Relaxed structures: P42/mnm MgF2(100) on F-43m AlAs(100)

7 cells of MgF2(100) on 6 of AlAs(100), with [01-1] along [001]; the film is strained by +3.7% and −4.4% in the plane and +0.1% along its normal. The learned potential PET-MAD placed the film on the substrate, for up to three pairs of terminations. DFT then relaxed up to 6 Å on each side of the interface, with the rest of the substrate held and the rest of the film rigid, and the same atoms of each slab alone.

The interface (42 Al, 42 As, 112 F and 56 Mg atoms), relaxed in r2SCAN+rVV10:
252
Lattice="4.0073 4.0073 0 -12.0219 12.0219 0 0 0 51.84" pbc="T T F"
As -2.001 3.984 6.501
As -6.008 7.992 6.501
As -10.015 11.999 6.501
Al -3.483 4.006 8.293
Al -0.526 4.009 8.297
Al -7.49 8.014 8.293
Al -4.533 8.017 8.297
Al -11.498 12.021 8.293
Al -8.54 12.024 8.297
As 0.004 2.005 9.61
As -4.003 6.012 9.61
As 0 6.012 9.612
As -8.011 10.02 9.61
As -4.007 10.019 9.612
As -8.015 14.026 9.612
Al 2.004 2.027 11.041
Al -2.004 6.035 11.041
Al 2.005 5.987 11.038
Al -6.011 10.042 11.041
Al -2.003 9.994 11.038
Al -6.01 14.001 11.038
As -2.004 4.007 12.45
As 2.004 4.007 12.45
As -6.011 8.015 12.45
As -2.004 8.015 12.45
As -10.018 12.022 12.45
As -6.011 12.022 12.45
Al 0 0 13.867
Al -4.007 4.007 13.867
Al 0 4.007 13.867
Al -8.015 8.015 13.867
Al -4.007 8.015 13.867
Al -8.015 12.022 13.867
As 0 2.004 15.284
As -4.007 6.011 15.284
As 0 6.011 15.284
As -8.015 10.018 15.284
As -4.007 10.018 15.284
As -8.015 14.026 15.284
Al -2.004 2.004 16.7
Al 2.004 2.004 16.7
Al -6.011 6.011 16.7
Al -2.004 6.011 16.7
Al -10.018 10.018 16.7
Al -6.011 10.018 16.7
As -2.004 4.007 18.117
As 2.004 4.007 18.117
As -6.011 8.015 18.117
As -2.004 8.015 18.117
As -10.018 12.022 18.117
As -6.011 12.022 18.117
Al 0 0 19.534
Al -4.007 4.007 19.534
Al 0 4.007 19.534
Al -8.015 8.015 19.534
Al -4.007 8.015 19.534
Al -8.015 12.022 19.534
As -4.115 6.035 20.91
As -7.964 14.026 20.907
As 0.043 1.981 20.993
As -0.004 5.996 20.956
As -7.934 10.017 20.974
As -4.052 10.024 20.962
Al -2.104 6.048 22.262
Al -9.973 10.012 22.293
Al 2.007 5.934 22.402
Al -2.084 10.052 22.39
Al -9.906 14.036 22.357
Al -5.967 9.97 22.488
As -2.093 4.018 23.536
As -2.102 8.04 23.736
As -9.922 12.005 23.679
As -5.934 12.099 23.799
As 2.284 3.89 23.979
As -6.031 7.948 23.982
Al -0.018 7.47 24.91
Al 0.321 0.729 25.137
Al -7.978 12.023 25.083
Al -3.924 7.475 25.224
Al -8.064 8.367 25.325
Al -0.834 4.992 25.468
As 0.744 3.068 25.704
F -8.289 13.315 26.269
As -3.267 5.373 26.393
F -4.123 8.371 26.719
As -7.924 10.307 26.741
F -4.618 11.355 26.798
F -11.024 12.194 26.848
F 2.609 5.219 27.038
F -6.139 6.557 27.221
F -0.357 5.127 27.476
Mg -9.127 12.453 27.887
Mg -4.511 6.955 28.121
Mg -6.186 11.829 28.081
Mg 0.103 1.311 28.187
Mg 1.262 5.753 28.245
Mg -1.659 6.277 28.269
Mg -7.298 7.523 28.286
F -7.453 13.133 28.853
F -10.21 13.771 28.956
F 0.021 7.025 29.064
F -2.843 7.559 29.067
F -1.133 2.447 29.167
F -5.697 8.158 29.165
F -4.678 12.539 29.177
F 3.72 3.801 29.445
F -9.497 11.228 29.475
F 0.905 4.375 29.603
F -4.866 5.581 29.59
F -3.756 10.099 29.55
F -6.574 10.664 29.625
F -1.983 4.989 29.678
Mg -7.091 14.553 30.349
Mg 2.12 3.133 30.433
Mg -8.253 10.041 30.449
Mg -0.757 3.765 30.546
Mg -3.649 4.349 30.489
Mg -2.491 8.918 30.457
Mg -5.356 9.475 30.549
F -8.687 13.957 31.334
F 0.49 2.523 31.382
F -2.421 3.123 31.422
F -1.272 7.691 31.388
F -4.101 8.28 31.427
F -7.021 8.846 31.417
F -5.881 13.418 31.373
F 2.465 4.534 31.849
F -10.721 11.977 31.826
F -0.395 5.116 31.898
F -3.272 5.685 31.895
F -6.133 6.272 31.864
F -4.982 10.842 31.895
F -7.86 11.408 31.861
Mg 0.083 1.166 32.787
Mg 1.228 5.746 32.787
Mg -1.634 6.318 32.787
Mg -4.497 6.891 32.787
Mg -7.359 7.463 32.787
Mg -6.214 12.043 32.787
Mg -9.077 12.615 32.787
F 1.715 1.796 33.702
F -1.147 2.368 33.702
F -0.002 6.948 33.702
F -2.865 7.52 33.702
F -5.727 8.093 33.702
F -8.589 8.665 33.702
F -7.444 13.245 33.702
F 3.718 3.799 34.166
F 0.856 4.372 34.166
F -2.006 4.944 34.166
F -4.869 5.517 34.166
F -3.724 10.096 34.166
F -6.586 10.669 34.166
F -9.449 11.241 34.166
Mg 2.086 3.17 35.081
Mg -0.776 3.743 35.081
Mg -3.639 4.315 35.081
Mg -2.494 8.895 35.081
Mg -5.356 9.467 35.081
Mg -8.219 10.04 35.081
Mg -7.074 14.62 35.081
F 0.452 2.541 35.997
F -2.41 3.114 35.997
F -1.265 7.694 35.997
F -4.127 8.266 35.997
F -6.99 8.838 35.997
F -5.845 13.418 35.997
F -8.707 13.991 35.997
F 2.457 4.542 36.463
F -0.405 5.115 36.463
F -3.267 5.687 36.463
F -6.13 6.26 36.463
F -4.985 10.84 36.463
F -7.847 11.412 36.463
F -10.71 11.985 36.463
Mg 0.083 1.166 37.377
Mg 1.228 5.746 37.377
Mg -1.634 6.318 37.377
Mg -4.497 6.891 37.377
Mg -7.359 7.463 37.377
Mg -6.214 12.043 37.377
Mg -9.077 12.615 37.377
F 1.715 1.796 38.291
F -1.147 2.368 38.291
F -0.002 6.948 38.291
F -2.865 7.52 38.291
F -5.727 8.093 38.291
F -8.589 8.665 38.291
F -7.444 13.245 38.291
F 3.718 3.799 38.756
F 0.856 4.372 38.756
F -2.006 4.944 38.756
F -4.869 5.517 38.756
F -3.724 10.096 38.756
F -6.586 10.669 38.756
F -9.449 11.241 38.756
Mg 2.086 3.17 39.671
Mg -0.776 3.743 39.671
Mg -3.639 4.315 39.671
Mg -2.494 8.895 39.671
Mg -5.356 9.467 39.671
Mg -8.219 10.04 39.671
Mg -7.074 14.62 39.671
F 0.45 2.538 40.589
F -2.412 3.11 40.589
F -1.267 7.69 40.589
F -4.13 8.263 40.589
F -6.992 8.835 40.589
F -5.847 13.415 40.589
F -8.71 13.987 40.589
F 2.453 4.532 41.074
F -0.409 5.105 41.074
F -3.271 5.677 41.074
F -6.134 6.25 41.074
F -4.989 10.829 41.074
F -7.851 11.402 41.074
F -10.714 11.974 41.074
Mg 0.081 1.169 41.979
Mg 1.226 5.749 41.979
Mg -1.636 6.321 41.979
Mg -4.499 6.894 41.979
Mg -7.361 7.466 41.979
Mg -6.216 12.046 41.979
Mg -9.078 12.618 41.979
F 1.72 1.828 42.877
F -1.143 2.401 42.877
F 0.002 6.98 42.877
F -2.86 7.553 42.877
F -5.723 8.125 42.877
F -8.585 8.698 42.877
F -7.44 13.278 42.877
F 3.75 3.896 43.448
F 0.887 4.468 43.448
F -1.975 5.041 43.448
F -4.837 5.613 43.448
F -3.692 10.193 43.448
F -6.555 10.766 43.448
F -9.417 11.338 43.448
Mg 2.088 3.117 44.299
Mg -0.774 3.689 44.299
Mg -3.637 4.262 44.299
Mg -2.492 8.841 44.299
Mg -5.354 9.414 44.299
Mg -8.216 9.986 44.299
Mg -7.071 14.566 44.299
F 0.536 2.823 45.322
F -2.326 3.395 45.322
F -1.181 7.975 45.322
F -4.043 8.547 45.322
F -6.906 9.12 45.322
F -5.761 13.7 45.322
F -8.623 14.272 45.322

The strained slab of P42/mnm MgF2(100) alone (112 F and 56 Mg atoms), relaxed in r2SCAN+rVV10:
168
Lattice="4.0073 4.0073 0 -12.0219 12.0219 0 0 0 32" pbc="T T F"
F 2.545 4.803 6.929
F -0.317 5.375 6.929
F -3.179 5.947 6.929
F -6.042 6.52 6.929
F -4.897 11.1 6.929
F -7.759 11.672 6.929
F -10.621 12.245 6.929
Mg 0.092 1.105 7.93
Mg 1.237 5.685 7.93
Mg -1.626 6.257 7.93
Mg -4.488 6.83 7.93
Mg -7.35 7.402 7.929
Mg -6.205 11.982 7.93
Mg -9.068 12.554 7.929
F 1.754 1.885 8.78
F -1.108 2.458 8.78
F 0.037 7.037 8.78
F -2.826 7.61 8.779
F -5.688 8.182 8.78
F -8.55 8.755 8.78
F -7.405 13.335 8.779
F 3.734 3.828 9.359
F 0.871 4.4 9.359
F -1.991 4.973 9.359
F -4.853 5.545 9.359
F -3.708 10.125 9.359
F -6.571 10.697 9.359
F -9.433 11.27 9.359
Mg 2.095 3.164 10.245
Mg -0.767 3.737 10.245
Mg -3.63 4.309 10.245
Mg -2.485 8.889 10.245
Mg -5.347 9.462 10.245
Mg -8.209 10.034 10.245
Mg -7.064 14.614 10.245
F 0.459 2.52 11.156
F -2.403 3.092 11.156
F -1.258 7.672 11.156
F -4.121 8.244 11.156
F -6.983 8.817 11.156
F -5.838 13.397 11.156
F -8.7 13.969 11.156
F 2.462 4.528 11.646
F -0.4 5.1 11.647
F -3.262 5.673 11.646
F -6.125 6.245 11.647
F -4.98 10.825 11.647
F -7.842 11.397 11.647
F -10.704 11.97 11.647
Mg 0.09 1.156 12.561
Mg 1.235 5.735 12.561
Mg -1.627 6.308 12.561
Mg -4.489 6.88 12.561
Mg -7.352 7.453 12.561
Mg -6.207 12.033 12.561
Mg -9.069 12.605 12.561
F 1.723 1.785 13.476
F -1.14 2.358 13.476
F 0.005 6.937 13.476
F -2.857 7.51 13.476
F -5.72 8.082 13.476
F -8.582 8.655 13.476
F -7.437 13.235 13.476
F 3.726 3.789 13.94
F 0.863 4.361 13.94
F -1.999 4.934 13.94
F -4.861 5.506 13.94
F -3.716 10.086 13.94
F -6.579 10.659 13.94
F -9.441 11.231 13.94
Mg 2.093 3.16 14.855
Mg -0.769 3.732 14.855
Mg -3.631 4.305 14.855
Mg -2.486 8.884 14.855
Mg -5.349 9.457 14.855
Mg -8.211 10.029 14.855
Mg -7.066 14.609 14.855
F 0.46 2.531 15.771
F -2.402 3.103 15.771
F -1.258 7.683 15.771
F -4.12 8.256 15.771
F -6.982 8.828 15.771
F -5.837 13.408 15.771
F -8.7 13.98 15.771
F 2.465 4.532 16.237
F -0.397 5.104 16.237
F -3.26 5.677 16.237
F -6.122 6.249 16.237
F -4.977 10.829 16.237
F -7.84 11.402 16.237
F -10.702 11.974 16.237
Mg 0.09 1.156 17.151
Mg 1.235 5.735 17.151
Mg -1.627 6.308 17.151
Mg -4.489 6.88 17.151
Mg -7.352 7.453 17.151
Mg -6.207 12.033 17.151
Mg -9.069 12.605 17.151
F 1.723 1.785 18.065
F -1.14 2.358 18.065
F 0.005 6.937 18.065
F -2.857 7.51 18.065
F -5.72 8.082 18.065
F -8.582 8.655 18.065
F -7.437 13.235 18.065
F 3.726 3.789 18.53
F 0.863 4.361 18.53
F -1.999 4.934 18.53
F -4.861 5.506 18.53
F -3.716 10.086 18.53
F -6.579 10.659 18.53
F -9.441 11.231 18.53
Mg 2.093 3.16 19.445
Mg -0.769 3.732 19.445
Mg -3.631 4.305 19.445
Mg -2.486 8.884 19.445
Mg -5.349 9.457 19.445
Mg -8.211 10.029 19.445
Mg -7.066 14.609 19.445
F 0.457 2.527 20.363
F -2.405 3.1 20.363
F -1.26 7.68 20.363
F -4.122 8.252 20.363
F -6.985 8.825 20.363
F -5.84 13.404 20.363
F -8.702 13.977 20.363
F 2.461 4.522 20.848
F -0.402 5.094 20.848
F -3.264 5.667 20.848
F -6.126 6.239 20.848
F -4.981 10.819 20.848
F -7.844 11.391 20.848
F -10.706 11.964 20.848
Mg 0.089 1.159 21.753
Mg 1.234 5.738 21.753
Mg -1.629 6.311 21.753
Mg -4.491 6.883 21.753
Mg -7.353 7.456 21.753
Mg -6.208 12.036 21.753
Mg -9.071 12.608 21.753
F 1.727 1.818 22.651
F -1.135 2.39 22.651
F 0.01 6.97 22.651
F -2.853 7.542 22.651
F -5.715 8.115 22.651
F -8.578 8.687 22.651
F -7.433 13.267 22.651
F 3.757 3.885 23.222
F 0.895 4.458 23.222
F -1.968 5.03 23.222
F -4.83 5.603 23.222
F -3.685 10.183 23.222
F -6.547 10.755 23.222
F -9.41 11.328 23.222
Mg 2.096 3.106 24.073
Mg -0.767 3.679 24.073
Mg -3.629 4.251 24.073
Mg -2.484 8.831 24.073
Mg -5.347 9.404 24.073
Mg -8.209 9.976 24.073
Mg -7.064 14.556 24.073
F 0.544 2.812 25.095
F -2.318 3.385 25.095
F -1.173 7.965 25.095
F -4.036 8.537 25.095
F -6.898 9.11 25.095
F -5.753 13.689 25.095
F -8.616 14.262 25.095

The interface (42 Al, 42 As, 112 F and 56 Mg atoms), relaxed in r2SCAN+rVV10:
252
Lattice="4.0073 4.0073 0 -12.0219 12.0219 0 0 0 51.2" pbc="T T F"
As -2.002 3.728 6.656
As 2.004 4.293 6.659
As -6.01 7.735 6.656
As -2.003 8.3 6.659
As -10.017 11.743 6.656
As -6.011 12.307 6.659
Al 2.007 2.007 6.835
Al -2.001 6.014 6.835
Al -6.008 10.021 6.835
Al -4.006 4.005 8.128
Al 0 4.005 8.128
Al -8.013 8.013 8.128
Al -4.008 8.012 8.128
Al -12.02 12.02 8.128
Al -8.015 12.019 8.128
As 0.015 2 9.578
As -3.993 6.007 9.578
As -0.015 6.009 9.578
As -8 10.014 9.578
As -4.022 10.016 9.578
As -8.03 14.023 9.578
Al -2.004 2.004 10.991
Al 2.004 2.004 10.991
Al -6.011 6.011 10.991
Al -2.004 6.011 10.991
Al -10.018 10.018 10.991
Al -6.011 10.018 10.991
As -2.004 4.007 12.408
As 2.004 4.007 12.408
As -6.011 8.015 12.408
As -2.004 8.015 12.408
As -10.018 12.022 12.408
As -6.011 12.022 12.408
Al 0 0 13.824
Al -4.007 4.007 13.824
Al 0 4.007 13.824
Al -8.015 8.015 13.824
Al -4.007 8.015 13.824
Al -8.015 12.022 13.824
As 0 2.004 15.241
As -4.007 6.011 15.241
As 0 6.011 15.241
As -8.015 10.018 15.241
As -4.007 10.018 15.241
As -8.015 14.026 15.241
Al -2.004 2.004 16.658
Al 2.004 2.004 16.658
Al -6.011 6.011 16.658
Al -2.004 6.011 16.658
Al -10.018 10.018 16.658
Al -6.011 10.018 16.658
As -2.004 4.007 18.075
As 2.004 4.007 18.075
As -6.011 8.015 18.075
As -2.004 8.015 18.075
As -10.018 12.022 18.075
As -6.011 12.022 18.075
Al -4.013 4.028 19.529
Al -0.007 4.013 19.482
Al 4.006 4.005 19.48
Al -8.006 8.006 19.497
Al -4.008 8.022 19.517
Al -8.008 11.989 19.462
As -7.996 14.002 20.812
As -0.018 2.029 20.922
As -7.961 10.01 20.886
As -3.993 10.027 20.942
As -4.027 6.031 20.974
As -0.033 5.979 20.956
Al -10.004 10.018 22.229
Al -9.948 13.977 22.267
Al 1.982 5.949 22.39
Al -6.044 6.043 22.437
Al -2.037 5.99 22.439
Al -5.992 10.07 22.378
Al 0.023 3.868 23.439
As -10.331 11.972 23.663
As 2.293 3.898 23.814
As -5.813 12.121 23.782
As -2.237 3.933 23.915
As -1.714 8.04 23.902
As -6.243 8.113 23.898
Al -3.981 7.775 24.326
Al -8.101 12.15 24.251
F -3.905 6.935 26.046
F -8.284 12.621 26.11
F 0.74 0.979 26.384
F 1.871 5.447 26.421
F -1.011 5.964 26.414
F -6.755 6.77 26.654
F -5.699 11.418 26.697
Mg -2.239 7.127 27.183
Mg -4.014 12.023 27.244
Mg -0.571 1.932 27.303
Mg 0.586 6.489 27.251
Mg -9.72 13.432 27.278
Mg -5.212 7.585 27.363
Mg -6.787 12.771 27.369
F -0.605 7.893 28.044
F -9.131 9.561 28.007
F 1.114 2.718 28.141
F -1.76 3.292 28.102
F -3.514 8.345 28.104
F -6.4 8.944 28.068
F -8.042 14.107 28.1
F -2.666 5.812 28.652
F -10.043 12.055 28.666
F 3.109 4.647 28.754
F 0.25 5.26 28.765
F -5.456 6.348 28.821
F -4.337 10.937 28.849
F -7.259 11.531 28.78
Mg 1.45 3.98 29.607
Mg -1.407 4.566 29.551
Mg -4.251 5.079 29.605
Mg -3.127 9.644 29.604
Mg -6.008 10.231 29.568
Mg -8.862 10.797 29.591
Mg -7.703 15.418 29.579
F -6.495 14.146 30.448
F 2.684 2.719 30.485
F -0.199 3.307 30.489
F -3.028 3.865 30.481
F -1.898 8.412 30.48
F -4.793 8.978 30.469
F -7.643 9.566 30.476
F 0.68 0.72 30.998
F 1.818 5.295 31.028
F -1.052 5.88 31.001
F -3.902 6.429 31.023
F -6.777 6.987 31.039
F -5.647 11.582 31.02
F -8.507 12.153 31.017
Mg -0.557 1.934 31.91
Mg 0.588 6.513 31.91
Mg -2.275 7.086 31.91
Mg -5.137 7.658 31.91
Mg -7.999 8.231 31.91
Mg -6.854 12.811 31.91
Mg -9.717 13.383 31.91
F 1.075 2.563 32.824
F -1.788 3.136 32.824
F -0.642 7.715 32.824
F -3.505 8.288 32.824
F -6.367 8.86 32.824
F -9.23 9.433 32.824
F -8.085 14.013 32.824
F 3.078 4.567 33.289
F 0.216 5.139 33.289
F -2.647 5.712 33.289
F -5.509 6.284 33.289
F -4.364 10.864 33.289
F -7.226 11.437 33.289
F -10.089 12.009 33.289
Mg 1.446 3.938 34.203
Mg -1.417 4.51 34.203
Mg -4.279 5.083 34.203
Mg -3.134 9.663 34.203
Mg -5.996 10.235 34.203
Mg -8.859 10.807 34.203
Mg -7.714 15.387 34.203
F 2.675 2.736 35.119
F -0.188 3.309 35.119
F -3.05 3.881 35.119
F -1.905 8.461 35.119
F -4.767 9.034 35.119
F -7.63 9.606 35.119
F -6.485 14.186 35.119
F 0.672 0.73 35.585
F 1.817 5.31 35.585
F -1.045 5.883 35.585
F -3.908 6.455 35.585
F -6.77 7.027 35.585
F -5.625 11.607 35.585
F -8.487 12.18 35.585
Mg -0.557 1.934 36.499
Mg 0.588 6.513 36.499
Mg -2.275 7.086 36.499
Mg -5.137 7.658 36.499
Mg -7.999 8.231 36.499
Mg -6.854 12.811 36.499
Mg -9.717 13.383 36.499
F 1.075 2.563 37.413
F -1.788 3.136 37.413
F -0.642 7.715 37.413
F -3.505 8.288 37.413
F -6.367 8.86 37.413
F -9.23 9.433 37.413
F -8.085 14.013 37.413
F 3.078 4.567 37.878
F 0.216 5.139 37.878
F -2.647 5.712 37.878
F -5.509 6.284 37.878
F -4.364 10.864 37.878
F -7.226 11.437 37.878
F -10.089 12.009 37.878
Mg 1.446 3.938 38.793
Mg -1.417 4.51 38.793
Mg -4.279 5.083 38.793
Mg -3.134 9.663 38.793
Mg -5.996 10.235 38.793
Mg -8.859 10.807 38.793
Mg -7.714 15.387 38.793
F 2.672 2.733 39.711
F -0.19 3.306 39.711
F -3.053 3.878 39.711
F -1.908 8.458 39.711
F -4.77 9.03 39.711
F -7.632 9.603 39.711
F -6.487 14.183 39.711
F 0.668 0.72 40.196
F 1.813 5.3 40.196
F -1.049 5.872 40.196
F -3.912 6.445 40.196
F -6.774 7.017 40.196
F -5.629 11.597 40.196
F -8.491 12.169 40.196
Mg -0.559 1.937 41.101
Mg 0.586 6.516 41.101
Mg -2.276 7.089 41.101
Mg -5.139 7.661 41.101
Mg -8.001 8.234 41.101
Mg -6.856 12.814 41.101
Mg -9.719 13.386 41.101
F 1.079 2.596 41.999
F -1.783 3.168 41.999
F -0.638 7.748 41.999
F -3.5 8.321 41.999
F -6.363 8.893 41.999
F -9.225 9.466 41.999
F -8.08 14.045 41.999
F 3.11 4.664 42.571
F 0.247 5.236 42.571
F -2.615 5.809 42.571
F -5.478 6.381 42.571
F -4.332 10.961 42.571
F -7.195 11.533 42.571
F -10.057 12.106 42.571
Mg 1.448 3.884 43.421
Mg -1.414 4.457 43.421
Mg -4.277 5.029 43.421
Mg -3.132 9.609 43.421
Mg -5.994 10.182 43.421
Mg -8.857 10.754 43.421
Mg -7.712 15.334 43.421
F 2.759 3.018 44.444
F -0.104 3.591 44.444
F -2.966 4.163 44.444
F -1.821 8.743 44.444
F -4.684 9.315 44.444
F -7.546 9.888 44.444
F -10.408 10.46 44.444
